Relaxed surfaces of CuInTiS4 (P4122)

Miller indices refer to the conventional cell with roughly a = 7.3 Å, c = 10.2 Å. A slab's termination, or an adsorbate's site, needn't be the most stable one. Unless it was free, the lattice is the bulk crystal's, which may come from another functional.

A (110) slab (8 Cu, 8 In, 32 S and 8 Ti atoms), relaxed in r2SCAN+rVV10:
56
Lattice="10.1073 0 0 0 10.3063 0 0 0 24.8671" pbc="T T F"
S 2.516 1.315 8.176
S 5.064 8.992 8.176
Cu 8.844 0 8.27
S 7.484 1.636 8.38
S 0.096 8.67 8.38
S 9.952 3.902 8.641
S 7.736 6.404 8.641
In 4.955 1.168 8.661
S 5.272 3.959 8.662
S 2.308 6.347 8.662
In 2.625 9.138 8.661
Ti 7.626 4.119 8.975
Ti 10.061 6.187 8.975
Cu 1.324 2.438 9.767
Cu 6.256 7.868 9.767
Ti 4.975 3.987 10.975
Ti 2.606 6.319 10.975
In 7.614 1.311 11.071
S 2.615 3.896 11.058
S 4.965 6.41 11.058
In 10.074 8.996 11.071
S 5.052 1.507 11.174
S 7.465 3.981 11.242
S 0.116 6.325 11.242
S 2.529 8.799 11.174
S 0.051 1.261 11.286
S 7.53 9.045 11.286
Cu 3.79 0 12.258
Cu 8.844 5.153 12.609
S 2.411 1.172 13.625
S 5.104 3.892 13.581
S 2.476 6.414 13.581
S 5.169 9.134 13.625
S 10.105 3.646 13.693
S 7.583 6.66 13.693
S 7.669 1.257 13.809
In 2.56 3.842 13.796
In 5.02 6.464 13.796
S 10.019 9.049 13.809
Ti 10.028 1.166 13.892
Ti 7.66 9.14 13.892
Cu 6.378 2.715 15.1
Cu 1.203 7.591 15.1
Ti 2.573 1.034 15.892
Ti 5.008 9.273 15.892
S 0.219 1.194 16.205
S 4.898 1.251 16.226
In 10.009 3.985 16.206
In 7.679 6.321 16.206
S 2.682 9.055 16.226
S 7.362 9.112 16.205
S 2.431 3.517 16.487
S 5.15 6.789 16.487
Cu 3.79 5.153 16.597
S 7.57 3.838 16.691
S 0.011 6.468 16.691

A (001) slab (16 Cu, 16 In, 64 S and 16 Ti atoms), relaxed in r2SCAN+rVV10 with the first 58 atoms held:
112
Lattice="7.2876 0 0 0 14.5753 0 0 0 34.9145" pbc="T T F"
Cu 1.773 1.773 12.404
Cu 1.773 9.06 12.404
S 5.357 3.614 13.571
S 1.958 7.149 13.625
S 5.357 10.902 13.571
S 1.958 14.437 13.625
Ti 3.644 5.299 13.667
In 0 5.462 13.667
S 5.329 7.149 13.71
Ti 3.644 12.587 13.667
In 0 12.75 13.667
S 5.329 14.437 13.71
S 1.931 3.614 13.763
S 1.931 10.902 13.763
Cu 5.515 1.773 14.93
Cu 5.515 9.06 14.93
S 3.674 5.357 16.098
S 3.674 12.644 16.098
In 1.826 0 16.194
S 0.139 1.958 16.151
Ti 1.989 3.644 16.194
S 0.139 5.329 16.236
In 1.826 7.288 16.194
S 0.139 9.246 16.151
Ti 1.989 10.931 16.194
S 0.139 12.617 16.236
S 3.674 1.931 16.29
S 3.674 9.219 16.29
Cu 5.515 5.515 17.457
Cu 5.515 12.803 17.457
S 1.931 3.674 18.625
S 1.931 10.961 18.625
S 5.329 0.139 18.678
In 0 1.826 18.721
Ti 3.644 1.989 18.721
S 5.329 7.426 18.678
In 0 9.113 18.721
Ti 3.644 9.276 18.721
S 1.958 0.139 18.763
S 5.357 3.674 18.817
S 1.958 7.426 18.763
S 5.357 10.961 18.817
Cu 1.773 5.515 19.984
Cu 1.773 12.803 19.984
In 5.462 0 21.247
S 3.614 1.931 21.152
Ti 5.299 3.644 21.247
S 7.149 5.329 21.205
In 5.462 7.288 21.247
S 3.614 9.219 21.152
Ti 5.299 10.931 21.247
S 7.149 12.617 21.205
S 7.149 1.958 21.29
S 3.614 5.357 21.343
S 7.149 9.246 21.29
S 3.614 12.644 21.343
Cu 1.773 1.773 22.511
Cu 1.773 9.06 22.511
S 5.499 0.393 8.246
S 1.921 3.556 8.28
S 1.945 10.81 8.286
S 2.173 0.055 8.543
S 5.464 7.629 8.465
S 2.113 7.325 8.565
S 5.303 3.574 8.715
S 5.321 10.848 8.662
In 0.267 1.761 8.79
Ti 3.525 1.933 8.832
In 0.233 9.068 8.805
Ti 3.511 9.121 8.883
Cu 5.684 12.971 9.113
Cu 1.825 5.364 9.73
Cu 1.864 12.652 9.694
Ti 5.395 3.769 11.001
S 7.214 5.348 11.041
Ti 5.413 10.989 11.047
S 7.195 12.67 10.967
S 3.609 1.978 11.129
In 5.439 7.267 11.063
In 5.378 0.117 11.202
S 3.61 5.367 11.217
S 3.637 9.237 11.165
S 3.632 12.666 11.211
S 7.135 1.952 11.259
S 7.128 9.241 11.291
S 1.938 14.406 23.609
S 5.38 3.628 23.708
In 0.119 5.377 23.715
S 1.956 7.142 23.669
S 1.94 10.93 23.744
S 5.363 10.899 23.69
S 1.978 3.605 23.793
Ti 3.74 5.412 23.883
Ti 3.727 12.685 23.884
In 7.253 12.726 23.867
S 5.344 14.502 23.861
S 5.377 7.197 23.964
Cu 5.381 1.821 25.181
Cu 5.354 9.157 25.231
Cu 5.687 5.696 25.821
Ti 1.885 10.869 26.025
In 1.811 0.179 26.09
Ti 1.883 3.46 26.091
In 1.754 7.595 26.146
S 3.609 12.583 26.172
S 0.055 2.124 26.347
S 3.557 5.319 26.267
S 0.044 9.451 26.376
S 0.319 12.769 26.476
S 3.552 1.901 26.618
S 0.416 5.484 26.64
S 3.53 9.251 26.653

A (210) slab (16 Cu, 16 In, 64 S and 16 Ti atoms), relaxed in r2SCAN+rVV10 with the first 45 atoms held:
112
Lattice="10.1073 0 0 0 16.2957 0 0 0 28.6521" pbc="T T F"
S 5.096 12.285 11.97
S 10.065 12.037 12.094
In 7.58 4.076 12.158
S 5.011 4.259 12.214
In 2.527 12.22 12.151
S 0.042 4.011 12.338
S 2.484 14.726 12.784
Cu 3.79 2.466 12.903
S 2.623 6.603 12.894
S 7.484 6.629 12.947
Ti 5.054 6.667 12.895
Cu 6.317 10.658 12.991
In 5.054 14.669 12.968
S 7.623 14.85 13.032
Ti 2.527 8.888 13.635
S 0.096 8.887 13.7
S 4.958 8.94 13.673
S 10.011 0.837 13.895
S 5.15 0.89 13.868
Ti 7.58 0.889 13.933
S 2.569 11.223 14.536
S 2.431 3.148 14.621
In 0 11.404 14.6
Cu 1.263 15.415 14.577
Ti 0 3.11 14.673
S 7.676 3.175 14.674
Cu 8.844 7.311 14.665
S 7.538 11.347 14.784
S 5.096 5.767 15.229
S 10.065 5.518 15.354
In 2.527 5.702 15.41
In 7.58 13.853 15.417
S 5.011 14.036 15.474
S 0.042 13.788 15.598
S 2.484 8.208 16.043
S 2.623 0.084 16.153
Ti 5.054 0.149 16.154
S 7.484 0.111 16.206
In 5.054 8.151 16.227
Cu 3.79 12.244 16.162
Cu 6.317 4.14 16.25
S 7.623 8.332 16.291
Ti 2.527 2.37 16.894
S 4.958 2.422 16.932
S 0.096 2.369 16.959
S 9.736 13.96 7.232
S 5.435 13.813 7.255
Ti 7.53 14.351 7.87
S 2.33 16.18 8.125
S 7.778 0.242 8.203
Ti 0.039 16.003 8.407
S 5.038 2.59 8.498
S 0.148 2.196 8.624
Cu 0.65 12.527 8.629
S 5.191 10.763 8.714
S 9.99 10.466 8.934
Cu 8.846 3.728 9.046
In 2.628 2.576 9.057
In 7.596 10.842 9.241
S 2.473 5.078 9.353
Ti 4.976 13.091 9.451
S 7.467 5.242 9.6
S 2.6 13.075 9.592
Cu 6.197 1.062 9.725
In 4.917 4.789 9.737
S 7.428 13.294 9.897
Cu 4.307 9.368 10.157
Ti 2.658 15.42 10.352
S 4.976 15.47 10.366
S 9.993 7.326 10.565
S 5.271 7.402 10.555
S 0.132 15.38 10.58
Ti 7.695 7.356 10.847
S 2.566 1.432 11.31
In 0.006 1.624 11.343
Cu 1.329 5.6 11.25
Ti 0.049 9.548 11.294
S 2.444 9.674 11.308
S 7.543 1.602 11.489
S 7.687 9.646 11.461
Cu 8.902 13.828 11.541
S 5.176 10.717 17.006
Ti 7.662 10.634 17.243
S 10.048 10.558 17.153
S 2.395 4.682 17.844
In 9.922 5.018 17.811
S 2.408 12.992 17.776
Cu 1.23 8.777 17.934
Ti 10.035 12.847 17.874
S 7.671 12.961 17.949
Cu 8.79 0.801 17.967
S 7.466 4.727 18.2
S 0.043 15.33 18.404
S 5.04 15.388 18.416
Cu 3.71 6.161 18.581
In 7.637 7.26 18.587
In 2.538 15.563 18.831
S 5.128 7.675 18.975
S 10.086 7.207 19.066
Ti 4.982 10.207 19.217
In 5.27 1.441 19.251
S 2.765 1.732 19.42
S 7.34 9.908 19.447
S 2.655 9.914 19.49
Cu 6.362 13.955 19.563
Ti 2.53 12.228 19.894
S 7.694 1.037 19.997
S 0.089 12.063 20.165
S 4.89 12.292 20.281
In 9.926 14.494 20.729
S 7.538 15.406 20.951
S 2.296 14.418 21.173

A (001) slab (16 Cu, 16 In, 64 S and 16 Ti atoms), relaxed in r2SCAN+rVV10:
112
Lattice="7.2876 0 0 0 14.5753 0 0 0 35.1065" pbc="T T F"
S 1.818 10.8 7.104
S 5.375 7.643 7.269
S 2.094 7.353 7.412
In 0.162 9.011 7.632
S 5.188 10.91 7.586
Ti 3.504 9.219 7.78
Cu 1.727 12.063 8.934
Cu 1.827 5.915 9.073
S 3.771 1.914 9.673
S 7.119 5.343 9.848
S 0.002 2.072 9.886
In 5.414 7.268 9.863
Ti 5.301 11.033 9.862
S 7.074 12.755 9.855
S 3.741 5.257 10.016
S 3.582 9.229 10.055
S 7.077 9.293 10.117
S 3.573 12.721 10.057
In 5.566 0.267 10.197
Ti 5.451 3.461 10.228
Cu 1.943 1.793 11.131
Cu 1.686 9.084 11.323
S 1.936 7.135 12.434
S 5.338 10.939 12.394
Ti 3.637 12.589 12.438
S 1.948 14.469 12.441
S 5.364 3.585 12.514
Ti 3.615 5.373 12.48
In 7.272 5.445 12.458
S 5.321 7.147 12.504
In 0.004 12.737 12.497
S 1.953 3.616 12.563
S 1.907 10.936 12.611
S 5.345 14.424 12.648
Cu 5.507 9.069 13.728
Cu 5.524 1.75 13.87
S 3.689 5.355 14.909
S 3.649 12.661 14.927
S 0.16 1.963 15.022
Ti 2 3.644 14.99
S 0.145 5.329 15.038
In 1.825 7.283 15.04
S 0.136 9.237 14.96
In 1.817 14.566 15.017
S 3.662 1.929 15.148
S 3.66 9.222 15.097
Ti 1.983 10.966 15.07
S 0.122 12.612 15.081
Cu 5.526 5.51 16.27
Cu 5.491 12.812 16.29
S 1.941 3.691 17.446
S 5.336 0.151 17.509
S 5.322 7.415 17.5
In 7.265 9.116 17.517
Ti 3.673 9.272 17.531
S 1.924 10.953 17.471
S 1.966 0.127 17.606
In 0.022 1.828 17.59
Ti 3.615 1.984 17.576
S 5.364 3.666 17.635
S 1.952 7.439 17.597
S 5.347 10.979 17.66
Cu 1.797 5.524 18.816
Cu 1.762 12.797 18.836
S 3.628 1.934 20.009
Ti 5.305 3.678 20.037
S 7.166 5.325 20.025
S 3.625 9.217 19.959
S 7.151 1.95 20.147
In 5.471 7.278 20.089
S 7.127 9.25 20.084
Ti 5.288 10.932 20.116
S 7.143 12.617 20.069
In 5.463 14.571 20.067
S 3.638 5.374 20.18
S 3.599 12.643 20.198
Cu 1.763 9.038 21.237
Cu 1.781 1.782 21.379
S 5.381 3.648 22.495
S 1.943 7.136 22.458
S 5.335 10.904 22.544
In 7.284 5.45 22.609
S 1.923 10.872 22.592
In 0.015 12.732 22.649
Ti 3.673 12.661 22.626
S 1.966 14.435 22.602
S 1.95 3.652 22.712
Ti 3.651 5.301 22.669
S 5.34 7.181 22.666
S 5.352 14.423 22.672
Cu 5.602 1.797 23.783
Cu 5.345 9.081 23.975
In 1.722 7.554 24.91
Ti 1.836 10.749 24.878
S 0.211 2.006 24.989
S 3.715 5.434 25.049
S 3.706 1.941 25.051
S 3.547 12.545 25.09
Ti 1.987 3.745 25.245
S 7.285 9.36 25.22
In 1.874 14.556 25.244
S 0.214 5.467 25.251
S 0.168 12.63 25.258
S 3.517 9.201 25.433
Cu 5.461 13.203 26.034
Cu 5.561 4.776 26.173
Ti 3.784 1.932 27.327
In 7.126 1.724 27.474
S 2.1 3.622 27.521
S 5.194 0.066 27.694
S 1.913 0.356 27.837
S 5.47 3.513 28.003
